Relaxed structures from a DFT study of an adatom of S on free-standing monolayer 1T-ZrS2

They can include metastable forms and reference structures, such as a clean host or a free molecule. Learned potentials proposed many of the starting structures, and made any amorphous part.

A slab (S73Zr36, charge +2), relaxed in HSE06:
109
Lattice="22.0655 0 0 -11.0328 19.1093 0 0 0 19" pbc="T T F"
S -0.001 4.259 7.439
S -1.851 7.448 7.445
S 1.85 7.449 7.445
S 9.204 13.681 7.412
S 12.858 13.68 7.407
S 5.583 1.116 7.517
S 16.482 1.116 7.525
S 3.729 4.247 7.502
S 18.336 4.245 7.506
S 5.548 7.416 7.496
S 9.208 7.38 7.546
S 12.859 7.379 7.547
S 16.518 7.414 7.496
S 11.032 10.531 7.486
S -3.689 10.635 7.464
S 3.69 10.637 7.469
S 7.366 10.582 7.486
S 14.699 10.58 7.481
S 0.001 10.652 7.46
S -5.527 13.83 7.491
S -1.841 13.835 7.497
S 1.844 13.836 7.502
S 5.527 13.831 7.501
S 1.782 1.023 7.577
S 20.281 1.021 7.581
S 9.187 1.066 7.619
S 12.882 1.066 7.624
S 7.376 4.224 7.59
S 11.035 4.216 7.622
S 14.692 4.223 7.595
S -7.425 17.042 7.581
S -3.695 17.026 7.573
S 0.002 17.019 7.569
S 3.698 17.026 7.583
S 7.422 17.042 7.588
S 11.031 17.067 7.58
Zr 12.823 15.723 8.749
Zr 3.825 0.147 8.825
Zr 18.24 0.147 8.832
Zr 9.242 15.723 8.756
Zr -1.858 3.259 8.873
Zr 1.858 3.259 8.87
Zr -3.668 6.409 8.894
Zr 0 6.41 8.867
Zr 3.668 6.409 8.892
Zr -5.504 9.544 8.898
Zr 5.504 9.544 8.902
Zr 12.882 9.507 8.948
Zr -1.835 9.58 8.878
Zr 1.835 9.58 8.88
Zr 11.033 12.599 8.922
Zr -7.317 12.68 8.909
Zr -3.674 12.748 8.904
Zr 3.674 12.748 8.912
Zr 7.317 12.68 8.918
Zr 0 12.75 8.928
Zr 11.033 0.002 9.029
Zr 5.549 3.265 9.05
Zr 7.366 6.38 8.984
Zr 11.033 6.351 9.033
Zr 14.7 6.38 8.987
Zr 9.184 9.507 8.95
Zr -5.544 15.918 8.967
Zr -1.845 15.914 8.957
Zr 1.845 15.914 8.964
Zr 5.544 15.919 8.979
Zr 0.002 0.132 9.119
Zr 9.202 3.19 9.072
Zr 12.864 3.19 9.077
Zr 16.517 3.265 9.058
Zr -3.626 19.094 9.07
Zr 3.626 19.094 9.081
S -1.825 5.337 10.321
S 1.826 5.337 10.319
S -3.66 8.509 10.33
S -0.001 8.507 10.308
S 3.66 8.507 10.332
S -5.511 11.671 10.344
S -1.846 11.681 10.336
S 1.843 11.68 10.339
S -7.421 14.824 10.312
S 7.423 14.823 10.321
S 11.035 14.772 10.285
S 3.647 2.126 10.363
S 18.42 2.126 10.369
S 0.001 2.272 10.378
S 5.479 5.356 10.413
S 16.587 5.358 10.417
S 7.332 8.504 10.385
S 11.034 8.501 10.407
S 14.734 8.507 10.384
S 5.511 11.669 10.351
S 9.187 11.651 10.356
S 12.881 11.652 10.352
S -3.707 14.855 10.375
S -0.002 14.855 10.383
S 3.705 14.855 10.384
S -5.607 18.081 10.387
S 5.608 18.082 10.397
S 7.332 2.128 10.473
S 11.031 2.108 10.493
S 14.733 2.129 10.481
S 9.177 5.327 10.463
S 12.888 5.328 10.465
S -9.291 17.788 10.535
S 9.294 17.789 10.543
S -1.843 18.019 10.461
S 1.839 18.019 10.467
S 11.036 18.219 11.593

A slab (S73Zr36, charge +1, net moment 1 μB), relaxed in HSE06:
109
Lattice="22.0655 0 0 -11.0328 19.1093 0 0 0 19" pbc="T T F"
S 5.568 1.13 7.303
S 9.194 1.074 7.347
S -1.84 7.416 7.337
S 1.827 7.426 7.325
S 5.523 7.428 7.328
S 9.204 7.424 7.341
S 16.549 7.414 7.338
S -3.686 10.614 7.309
S -0.005 10.62 7.304
S 3.674 10.623 7.309
S 7.362 10.617 7.331
S 14.698 10.602 7.332
S 12.837 13.718 7.3
S -5.541 13.812 7.33
S -1.847 13.81 7.299
S 1.837 13.81 7.311
S 5.519 13.821 7.337
S -3.7 17.005 7.339
S 0 16.996 7.322
S 12.886 1.065 7.352
S 16.579 1.056 7.409
S -0.006 4.222 7.392
S 3.679 4.237 7.377
S 7.359 4.248 7.361
S 11.04 4.244 7.36
S 14.728 4.232 7.373
S 18.401 4.222 7.397
S 12.873 7.42 7.354
S 11.031 10.61 7.357
S 9.204 13.807 7.384
S -7.437 17.03 7.433
S 3.695 16.996 7.354
S 7.38 17.006 7.412
S 1.726 0.994 7.573
S 20.34 0.995 7.611
S 11.045 17.12 7.592
Zr 3.831 0.148 8.651
Zr 16.562 9.526 8.746
Zr -1.837 9.559 8.74
Zr 1.831 9.564 8.741
Zr 5.504 9.563 8.74
Zr -3.67 12.743 8.726
Zr 0 12.741 8.739
Zr 3.668 12.744 8.748
Zr 12.829 15.708 8.659
Zr -1.84 15.916 8.734
Zr 11.061 0.002 8.761
Zr 1.845 3.216 8.824
Zr 9.213 3.194 8.802
Zr 12.878 3.184 8.796
Zr 16.544 3.189 8.845
Zr 5.554 3.268 8.843
Zr -3.669 6.368 8.789
Zr -0.006 6.379 8.788
Zr 3.662 6.398 8.753
Zr 7.366 6.392 8.771
Zr 11.044 6.362 8.797
Zr 14.714 6.362 8.788
Zr 9.179 9.531 8.771
Zr 12.873 9.529 8.793
Zr -7.311 12.673 8.786
Zr 7.325 12.741 8.762
Zr 10.982 12.659 8.842
Zr -5.53 15.929 8.778
Zr 1.837 15.922 8.754
Zr 5.511 15.927 8.808
Zr 9.182 15.904 8.836
Zr -3.605 19.104 8.802
Zr 3.685 19.102 8.806
Zr 18.381 0.011 8.873
Zr 20.215 3.194 8.859
Zr 0.007 0.015 9.283
S 3.722 2.113 10.233
S 7.371 2.125 10.227
S 11.038 2.111 10.219
S 14.697 2.117 10.245
S 9.191 5.318 10.22
S 12.875 5.308 10.226
S 16.551 5.328 10.237
S -1.84 5.358 10.248
S 1.854 5.353 10.228
S 5.515 5.351 10.229
S -3.673 8.513 10.194
S -0.002 8.519 10.188
S 3.67 8.512 10.183
S 7.34 8.501 10.202
S 11.025 8.489 10.217
S 14.726 8.493 10.208
S -5.497 11.671 10.193
S -1.846 11.688 10.168
S 1.827 11.684 10.176
S 5.497 11.673 10.188
S 9.161 11.653 10.232
S 12.884 11.656 10.219
S -7.383 14.832 10.178
S 7.331 14.826 10.241
S 11.07 14.82 10.239
S -3.686 14.864 10.178
S -0.014 14.861 10.175
S 3.656 14.851 10.201
S -1.83 18.033 10.205
S 1.822 18.034 10.209
S -5.528 18.085 10.181
S 18.369 2.142 10.298
S 5.478 18.028 10.265
S 0.015 2.321 10.384
S 9.043 17.939 10.398
S -8.92 17.873 10.52
S -10.331 18.613 11.701

A slab (S73Zr36), relaxed in HSE06:
109
Lattice="22.0655 0 0 -11.0328 19.1093 0 0 0 19" pbc="T T F"
S 7.369 4.23 7.647
S 1.825 7.427 7.62
S 5.528 7.425 7.612
S 9.215 7.427 7.646
S -0.021 10.629 7.623
S 3.674 10.631 7.619
S 5.5 1.043 7.706
S 9.21 1.047 7.681
S -0.038 4.216 7.73
S 3.689 4.245 7.656
S 11.065 4.227 7.679
S -1.868 7.419 7.669
S 12.892 7.425 7.679
S 16.556 7.417 7.699
S -3.698 10.627 7.658
S 7.362 10.607 7.653
S 11.042 10.639 7.702
S 14.704 10.634 7.688
S -5.545 13.818 7.695
S -1.858 13.815 7.658
S 1.834 13.834 7.669
S 5.524 13.85 7.728
S -3.696 16.983 7.689
S 0.016 16.988 7.7
S 12.922 1.04 7.754
S 1.845 1.08 7.79
S 14.755 4.214 7.754
S 18.4 4.203 7.794
S 9.182 13.786 7.785
S 12.838 13.855 7.789
S -7.418 16.99 7.791
S 3.721 16.999 7.794
S 16.72 0.963 8.038
S 10.925 17.05 8.03
S 20.146 0.955 8.058
S 7.407 17.111 8.056
Zr 3.686 6.388 9.049
Zr 5.504 9.538 9.048
Zr 1.828 9.562 9.034
Zr 7.384 0.004 9.111
Zr 5.539 3.196 9.103
Zr 9.21 3.181 9.096
Zr 1.873 3.252 9.143
Zr 14.729 6.349 9.142
Zr -0.009 6.39 9.08
Zr 7.366 6.364 9.06
Zr 11.045 6.358 9.094
Zr 9.196 9.53 9.1
Zr 12.883 9.528 9.108
Zr -5.518 9.555 9.11
Zr -1.847 9.559 9.07
Zr -7.357 12.742 9.138
Zr -3.68 12.741 9.104
Zr -0.008 12.745 9.07
Zr 3.656 12.738 9.079
Zr 7.313 12.676 9.14
Zr -5.52 15.925 9.139
Zr -1.84 15.926 9.111
Zr 0.027 19.104 9.143
Zr 3.734 0.008 9.224
Zr 12.884 3.178 9.155
Zr 18.378 6.37 9.166
Zr 11.054 12.686 9.22
Zr 1.834 15.933 9.166
Zr 14.756 0.01 9.255
Zr 0.114 0.123 9.294
Zr 16.564 3.14 9.255
Zr -1.844 3.21 9.262
Zr 9.145 15.763 9.289
Zr 5.493 15.917 9.26
Zr 12.865 15.928 9.312
Zr 7.482 19.037 9.83
S 7.37 2.134 10.536
S 5.523 5.334 10.502
S 9.189 5.312 10.515
S 1.863 5.382 10.528
S -3.667 8.529 10.545
S 0.006 8.52 10.497
S 3.665 8.501 10.48
S 7.337 8.476 10.5
S 11.031 8.476 10.533
S 5.466 11.621 10.527
S -5.507 11.677 10.549
S -1.838 11.678 10.514
S 1.819 11.66 10.497
S -0.025 14.836 10.546
S -3.672 14.855 10.55
S 11.017 2.128 10.563
S 3.721 2.179 10.579
S 12.86 5.32 10.562
S -1.81 5.391 10.603
S 16.543 5.367 10.617
S 14.713 8.504 10.552
S 9.168 11.613 10.575
S 12.897 11.639 10.592
S -7.313 14.838 10.629
S 3.622 14.797 10.602
S -5.47 18.045 10.594
S -1.846 18.04 10.554
S 1.785 18.024 10.618
S 14.671 2.147 10.664
S 0.099 2.298 10.683
S 7.256 14.691 10.68
S 11.052 14.776 10.702
S -9.11 18.072 10.705
S 18.374 2.315 10.823
S 5.344 17.964 10.823
S 8.547 17.229 11.385
S 9.578 19.02 11.388

A slab (S73Zr36, charge -1, net moment 1 μB), relaxed in r2SCAN+rVV10:
109
Lattice="22.0701 0 0 -11.035 19.1132 0 0 0 19" pbc="T T F"
S 3.689 4.248 7.643
S 7.372 4.235 7.634
S 1.825 7.432 7.614
S 5.528 7.43 7.601
S 9.217 7.431 7.638
S -0.02 10.631 7.618
S 3.675 10.634 7.616
S 7.364 10.613 7.649
S 5.501 1.046 7.69
S 9.21 1.049 7.662
S 12.923 1.044 7.737
S -0.037 4.219 7.717
S 11.068 4.232 7.666
S 14.755 4.219 7.739
S -1.867 7.424 7.657
S 12.894 7.431 7.667
S 16.559 7.424 7.69
S -3.7 10.629 7.653
S 11.042 10.643 7.698
S 14.707 10.638 7.683
S -5.546 13.821 7.684
S -1.858 13.818 7.652
S 1.836 13.834 7.657
S 5.527 13.852 7.721
S -3.697 16.986 7.677
S 0.014 16.991 7.687
S 1.84 1.077 7.763
S 18.402 4.209 7.776
S 9.185 13.797 7.77
S 12.841 13.859 7.785
S -7.421 16.991 7.78
S 3.72 17.002 7.777
S 16.718 0.968 7.999
S 20.161 0.965 8.038
S 10.933 17.048 8.029
S 7.407 17.099 8.04
Zr 3.686 6.388 9.05
Zr 1.829 9.564 9.041
Zr 7.376 0.002 9.106
Zr 1.872 3.243 9.138
Zr 5.538 3.195 9.092
Zr 9.21 3.182 9.09
Zr 12.886 3.18 9.147
Zr -0.009 6.39 9.083
Zr 7.366 6.367 9.061
Zr 11.047 6.363 9.094
Zr 14.73 6.356 9.138
Zr 5.508 9.544 9.053
Zr 9.199 9.537 9.1
Zr 12.883 9.542 9.113
Zr -5.52 9.559 9.114
Zr -1.848 9.562 9.074
Zr -3.685 12.748 9.107
Zr -0.008 12.749 9.074
Zr 3.659 12.743 9.085
Zr 7.325 12.688 9.144
Zr 14.708 12.748 9.145
Zr -5.524 15.932 9.141
Zr -1.841 15.931 9.11
Zr 0.023 19.109 9.134
Zr 3.723 0.01 9.217
Zr 14.76 0.012 9.242
Zr 16.567 3.142 9.242
Zr 18.383 6.37 9.164
Zr 11.05 12.701 9.225
Zr 1.837 15.938 9.162
Zr 0.114 0.116 9.303
Zr -1.843 3.207 9.25
Zr 9.154 15.774 9.31
Zr 5.499 15.922 9.253
Zr 12.869 15.933 9.317
Zr 7.486 19.04 9.805
S 7.37 2.135 10.538
S 5.523 5.332 10.507
S 9.191 5.312 10.525
S 1.864 5.379 10.539
S 0.007 8.521 10.509
S 3.666 8.502 10.492
S 7.339 8.479 10.511
S 11.033 8.479 10.545
S 5.47 11.625 10.543
S -1.838 11.681 10.529
S 1.82 11.664 10.51
S 11.021 2.128 10.564
S 3.724 2.18 10.583
S 12.864 5.32 10.567
S -1.811 5.389 10.608
S 16.547 5.366 10.623
S -3.668 8.53 10.557
S 14.718 8.505 10.562
S 9.171 11.616 10.59
S 12.9 11.643 10.613
S -5.506 11.679 10.561
S -7.311 14.843 10.645
S -0.025 14.843 10.555
S 3.623 14.804 10.609
S -3.67 14.86 10.559
S -1.845 18.046 10.556
S 1.788 18.031 10.621
S -5.471 18.052 10.606
S 14.676 2.146 10.664
S 0.1 2.303 10.693
S 7.252 14.693 10.698
S 11.063 14.778 10.724
S -9.102 18.077 10.719
S 18.376 2.308 10.818
S 5.351 17.976 10.819
S 8.542 17.232 11.399
S 9.583 19.03 11.396

A slab (S73Zr36, charge -1, net moment 1 μB), relaxed in r2SCAN+rVV10:
109
Lattice="22.0701 0 0 -11.035 19.1132 0 0 0 19" pbc="T T F"
S 16.581 1.049 7.328
S 5.54 1.119 7.33
S 9.198 1.079 7.286
S 12.887 1.064 7.27
S 14.726 4.241 7.283
S 18.418 4.231 7.328
S 7.338 4.255 7.347
S 11.029 4.257 7.291
S -1.819 7.417 7.304
S 1.841 7.419 7.337
S 5.513 7.429 7.345
S 9.187 7.439 7.322
S 12.864 7.435 7.291
S 16.558 7.423 7.271
S -3.673 10.614 7.263
S 0.011 10.61 7.282
S 3.685 10.616 7.316
S 7.359 10.626 7.345
S 11.02 10.632 7.348
S 14.7 10.609 7.286
S -5.535 13.821 7.295
S -1.838 13.804 7.254
S 1.852 13.8 7.281
S 5.532 13.811 7.337
S 12.836 13.756 7.33
S -3.701 16.998 7.295
S 0.008 16.988 7.262
S 3.704 16.982 7.303
S 0.023 4.223 7.395
S 3.659 4.228 7.413
S 9.204 13.832 7.413
S -7.419 17.027 7.44
S 7.39 16.984 7.396
S 1.724 1.001 7.629
S 20.367 0.984 7.596
S 11.03 17.122 7.628
Zr 11.05 0.006 8.7
Zr 14.721 -0.001 8.738
Zr 12.875 3.188 8.716
Zr -3.673 6.367 8.739
Zr 14.713 6.371 8.716
Zr 16.555 9.542 8.701
Zr -1.843 9.56 8.719
Zr -3.679 12.745 8.695
Zr -0.002 12.745 8.711
Zr -1.841 15.929 8.695
Zr 1.835 15.931 8.718
Zr 7.399 -0.001 8.757
Zr 18.404 0.015 8.823
Zr 3.785 0.114 8.761
Zr 9.208 3.194 8.753
Zr 16.548 3.189 8.753
Zr 20.225 3.169 8.823
Zr -0.013 6.372 8.798
Zr 3.667 6.383 8.796
Zr 7.365 6.385 8.784
Zr 11.039 6.37 8.752
Zr 9.189 9.543 8.785
Zr 12.874 9.544 8.753
Zr 1.834 9.561 8.752
Zr 5.512 9.561 8.774
Zr -7.333 12.707 8.757
Zr 3.673 12.746 8.751
Zr 7.342 12.747 8.795
Zr 12.831 15.78 8.758
Zr -5.522 15.931 8.786
Zr 5.512 15.94 8.799
Zr 1.83 3.198 8.902
Zr 5.546 3.238 8.857
Zr 11.004 12.693 8.857
Zr 9.182 15.931 8.903
Zr -10.993 19.091 9.416
S -0.011 14.869 10.15
S 7.396 2.122 10.221
S 11.049 2.117 10.167
S 14.695 2.129 10.176
S 9.208 5.311 10.208
S 12.882 5.306 10.173
S 16.539 5.324 10.176
S -1.87 5.365 10.233
S -3.685 8.512 10.162
S -0.017 8.528 10.195
S 3.664 8.521 10.219
S 7.345 8.502 10.229
S 11.041 8.485 10.208
S 14.726 8.487 10.168
S 12.897 11.649 10.222
S -5.494 11.664 10.166
S -1.847 11.69 10.15
S 1.817 11.694 10.182
S 5.488 11.681 10.219
S -7.327 14.799 10.213
S -3.656 14.854 10.165
S 3.642 14.865 10.194
S -1.812 18.04 10.165
S -5.444 18.06 10.214
S 1.822 18.05 10.161
S 5.455 18.052 10.233
S 3.722 2.127 10.308
S 18.339 2.155 10.252
S 5.523 5.346 10.264
S 1.836 5.373 10.278
S 9.168 11.659 10.264
S 7.302 14.838 10.278
S 11.056 14.829 10.308
S -0.046 2.348 10.418
S -8.848 17.849 10.381
S 8.981 17.981 10.419
S -10.15 18.612 11.746

A slab (S73Zr36, charge -1, net moment 1 μB), relaxed in r2SCAN+rVV10:
109
Lattice="22.0701 0 0 -11.035 19.1132 0 0 0 19" pbc="T T F"
S 9.201 7.411 7.637
S 3.657 10.612 7.618
S 7.358 10.607 7.599
S 11.047 10.609 7.631
S 1.812 13.813 7.623
S 5.504 13.815 7.617
S 9.195 13.793 7.642
S 9.17 1.054 7.688
S 12.879 1.057 7.695
S 7.332 4.225 7.702
S 11.039 4.227 7.669
S 14.753 4.222 7.74
S 1.797 7.398 7.722
S 5.52 7.425 7.65
S 12.898 7.409 7.664
S 16.586 7.397 7.735
S -3.678 10.605 7.685
S -0.033 10.604 7.658
S 14.726 10.61 7.659
S -5.529 13.821 7.678
S -1.866 13.812 7.655
S 12.874 13.824 7.688
S -3.713 17.004 7.689
S -0.025 17 7.66
S 3.666 17.015 7.663
S 7.357 17.034 7.721
S 5.449 1.061 7.788
S 16.586 1.069 7.781
S 3.672 4.257 7.774
S -1.834 7.388 7.774
S -7.394 17.041 7.782
S 11.016 16.98 7.765
S 1.732 1.117 8.029
S 20.273 1.167 8.039
S -0.075 4.145 8.039
S 18.55 4.147 8
Zr 3.662 12.744 9.044
Zr 7.34 12.724 9.049
Zr 9.208 3.183 9.118
Zr 12.89 3.176 9.141
Zr 3.703 6.423 9.147
Zr 7.369 6.375 9.102
Zr 11.042 6.362 9.093
Zr 14.718 6.36 9.146
Zr 9.198 9.547 9.058
Zr 12.879 9.543 9.086
Zr 16.562 9.535 9.131
Zr 1.824 9.57 9.086
Zr 5.518 9.567 9.053
Zr -3.688 12.739 9.111
Zr -0.015 12.742 9.077
Zr 11.031 12.718 9.09
Zr 14.715 12.721 9.104
Zr -5.531 15.927 9.145
Zr -1.853 15.928 9.112
Zr 1.825 15.929 9.081
Zr 5.492 15.923 9.088
Zr 9.157 15.867 9.137
Zr -0.009 19.111 9.12
Zr 7.343 -0.001 9.15
Zr 14.704 0.005 9.168
Zr 5.555 3.191 9.23
Zr 16.593 3.191 9.244
Zr 18.4 6.322 9.24
Zr -1.855 9.551 9.16
Zr 12.881 15.882 9.215
Zr 3.665 0 9.319
Zr 1.945 3.295 9.311
Zr -0.011 6.388 9.252
Zr 10.985 18.956 9.308
Zr 7.332 19.103 9.257
Zr -1.715 3.107 9.805
S 9.203 5.318 10.546
S 7.357 8.515 10.51
S 11.024 8.495 10.523
S 3.697 8.562 10.545
S 1.838 11.701 10.512
S 5.5 11.684 10.493
S 9.174 11.66 10.505
S 12.864 11.66 10.535
S 3.654 14.843 10.514
S 7.305 14.804 10.541
S -0.007 14.86 10.534
S 7.395 2.118 10.618
S 11.023 2.114 10.566
S 14.656 2.1 10.627
S 12.854 5.311 10.567
S 5.555 5.361 10.594
S -3.693 8.547 10.619
S 14.696 8.503 10.561
S 0.019 8.57 10.608
S -5.523 11.684 10.555
S -1.838 11.708 10.555
S -7.341 14.821 10.606
S 11.004 14.794 10.582
S -3.676 14.857 10.562
S -5.482 18.02 10.648
S -1.839 18.039 10.567
S 1.809 18.023 10.563
S 5.457 17.984 10.613
S 3.76 2.14 10.726
S 16.509 5.329 10.663
S 1.929 5.484 10.699
S 9.086 17.871 10.696
S -9.177 17.956 10.721
S 18.218 2.044 10.821
S -1.864 5.49 10.817
S -0.659 1.297 11.4
S 0.376 3.098 11.401

A slab (S73Zr36, charge +2), relaxed in HSE06:
109
Lattice="22.0655 0 0 -11.0328 19.1093 0 0 0 19" pbc="T T F"
S 9.213 13.689 7.4
S 12.871 13.688 7.403
S 5.594 1.123 7.532
S 16.488 1.124 7.535
S 0.008 4.264 7.457
S 3.736 4.251 7.517
S 18.346 4.252 7.522
S 5.554 7.417 7.498
S 9.216 7.38 7.544
S 12.869 7.38 7.548
S 16.529 7.418 7.506
S -1.841 7.452 7.46
S 1.856 7.452 7.456
S 11.043 10.532 7.475
S -3.678 10.641 7.475
S 3.694 10.641 7.468
S 7.372 10.585 7.475
S 14.712 10.585 7.481
S 0.007 10.657 7.469
S -5.515 13.838 7.5
S -1.833 13.843 7.509
S 1.848 13.844 7.507
S 5.532 13.839 7.495
S 1.79 1.028 7.597
S 20.292 1.03 7.596
S 9.195 1.07 7.635
S 12.889 1.071 7.637
S 7.384 4.225 7.601
S 11.042 4.217 7.631
S 14.7 4.226 7.606
S -3.687 17.033 7.589
S 0.008 17.026 7.582
S 3.703 17.034 7.588
S -7.414 17.051 7.592
S 7.431 17.051 7.59
S 11.041 17.079 7.587
Zr 9.25 15.726 8.749
Zr 3.836 0.155 8.839
Zr 18.247 0.154 8.839
Zr 12.831 15.726 8.75
Zr -1.85 3.264 8.892
Zr 1.866 3.264 8.89
Zr -3.659 6.414 8.909
Zr 0.008 6.416 8.885
Zr 3.675 6.414 8.902
Zr -5.495 9.548 8.905
Zr 5.511 9.548 8.896
Zr 9.192 9.512 8.938
Zr 12.889 9.512 8.943
Zr -1.826 9.585 8.89
Zr 1.843 9.585 8.886
Zr 11.041 12.603 8.908
Zr -7.307 12.684 8.91
Zr 7.324 12.684 8.905
Zr -3.666 12.754 8.914
Zr 0.008 12.756 8.937
Zr 3.682 12.754 8.909
Zr 11.041 0.007 9.045
Zr 7.374 6.386 8.987
Zr 11.041 6.356 9.035
Zr 14.708 6.386 8.994
Zr -5.537 15.924 8.98
Zr -1.838 15.92 8.972
Zr 1.854 15.92 8.971
Zr 5.553 15.924 8.976
Zr 0.007 0.138 9.139
Zr 9.21 3.195 9.087
Zr 12.871 3.195 9.088
Zr 5.558 3.272 9.066
Zr 16.524 3.271 9.07
Zr -3.617 19.1 9.088
Zr 3.634 19.1 9.09
S -1.817 5.345 10.338
S 1.837 5.346 10.335
S -3.654 8.517 10.342
S 0.01 8.516 10.32
S 3.673 8.517 10.335
S -5.506 11.677 10.35
S -1.837 11.688 10.347
S 1.856 11.687 10.343
S 5.523 11.676 10.343
S 9.195 11.656 10.342
S 12.885 11.657 10.346
S -7.417 14.826 10.317
S 7.433 14.824 10.313
S 11.04 14.77 10.279
S 3.658 2.132 10.38
S 18.425 2.13 10.382
S 0.01 2.281 10.397
S 5.49 5.366 10.423
S 16.592 5.365 10.429
S 7.342 8.514 10.38
S 11.039 8.51 10.402
S 14.738 8.515 10.387
S -3.7 14.86 10.387
S 0.009 14.859 10.394
S 3.718 14.858 10.384
S -5.6 18.085 10.403
S 5.618 18.083 10.402
S 7.341 2.135 10.489
S 11.04 2.114 10.506
S 14.74 2.134 10.492
S 9.186 5.337 10.469
S 12.894 5.337 10.472
S -1.833 18.024 10.478
S 1.85 18.023 10.478
S -9.285 17.784 10.551
S 9.301 17.783 10.55
S 11.04 18.221 11.6

A slab (S73Zr36, charge +1, net moment 1 μB), relaxed in HSE06:
109
Lattice="22.0655 0 0 -11.0328 19.1093 0 0 0 19" pbc="T T F"
S 1.839 7.432 7.647
S 3.678 10.616 7.647
S 1.896 1.089 7.741
S -0.015 4.241 7.704
S 3.729 4.249 7.685
S 7.395 4.223 7.746
S -1.879 7.433 7.706
S 5.552 7.412 7.668
S 9.235 7.409 7.746
S -3.714 10.636 7.739
S -0.031 10.635 7.672
S 7.379 10.571 7.685
S 9.198 13.739 7.74
S -1.874 13.824 7.738
S 1.817 13.835 7.704
S 5.514 13.817 7.703
S 5.52 1.043 7.781
S 9.217 1.052 7.796
S 11.077 4.222 7.811
S 18.363 4.216 7.816
S 12.892 7.417 7.796
S 16.534 7.423 7.785
S 11.051 10.623 7.78
S 14.696 10.634 7.788
S -5.552 13.822 7.785
S 12.84 13.844 7.848
S -7.408 16.992 7.848
S -3.7 16.991 7.788
S -0.001 17.004 7.784
S 3.692 17.024 7.814
S 20.169 0.988 7.933
S 12.919 1.051 7.86
S 14.745 4.211 7.862
S 7.39 17.073 7.931
S 16.661 0.998 8.014
S 10.936 17.043 7.968
Zr 1.894 3.275 9.125
Zr 0 6.407 9.091
Zr 3.696 6.394 9.089
Zr 5.505 9.527 9.089
Zr -1.85 9.567 9.126
Zr 1.826 9.562 9.064
Zr 7.305 12.648 9.124
Zr -0.016 12.743 9.125
Zr 3.646 12.722 9.09
Zr 7.388 0.003 9.215
Zr 0.143 0.154 9.157
Zr -1.819 3.237 9.197
Zr 5.549 3.199 9.181
Zr 9.213 3.182 9.222
Zr -3.678 6.383 9.203
Zr 7.372 6.36 9.152
Zr 11.045 6.356 9.223
Zr 9.198 9.52 9.181
Zr 12.886 9.525 9.215
Zr -5.518 9.562 9.2
Zr -7.361 12.749 9.226
Zr -3.686 12.745 9.194
Zr 9.132 15.725 9.156
Zr -5.527 15.925 9.226
Zr -1.845 15.923 9.199
Zr 1.827 15.919 9.201
Zr 5.481 15.882 9.195
Zr 3.75 0.014 9.269
Zr 12.882 3.179 9.291
Zr 16.56 3.174 9.33
Zr 14.727 6.359 9.253
Zr 11.057 12.671 9.269
Zr 12.847 15.939 9.33
Zr 0.018 19.101 9.252
Zr 3.693 19.106 9.328
Zr 7.412 19.076 9.554
S 1.855 5.365 10.54
S 0.014 8.508 10.531
S 3.663 8.502 10.518
S 5.475 11.636 10.54
S 1.834 11.66 10.53
S 7.354 2.134 10.638
S 3.687 2.184 10.61
S 0.094 2.259 10.616
S 5.506 5.338 10.57
S 9.181 5.316 10.631
S -1.792 5.355 10.601
S -3.654 8.515 10.609
S 7.325 8.488 10.57
S 11.024 8.489 10.638
S 9.146 11.641 10.609
S -5.515 11.683 10.639
S -1.829 11.673 10.581
S 7.284 14.714 10.615
S -0.006 14.832 10.608
S 3.661 14.8 10.6
S -3.681 14.859 10.639
S 11.024 2.115 10.686
S 14.713 2.121 10.749
S 12.875 5.32 10.686
S 16.579 5.347 10.693
S 14.72 8.507 10.658
S 12.872 11.663 10.676
S 10.966 14.838 10.691
S -7.359 14.865 10.694
S -1.845 18.033 10.657
S 1.82 18.003 10.691
S -9.206 18.118 10.692
S -5.503 18.055 10.676
S 18.451 2.219 10.78
S 5.464 17.945 10.779
S 8.537 17.272 11.351
S 9.537 19.002 11.353
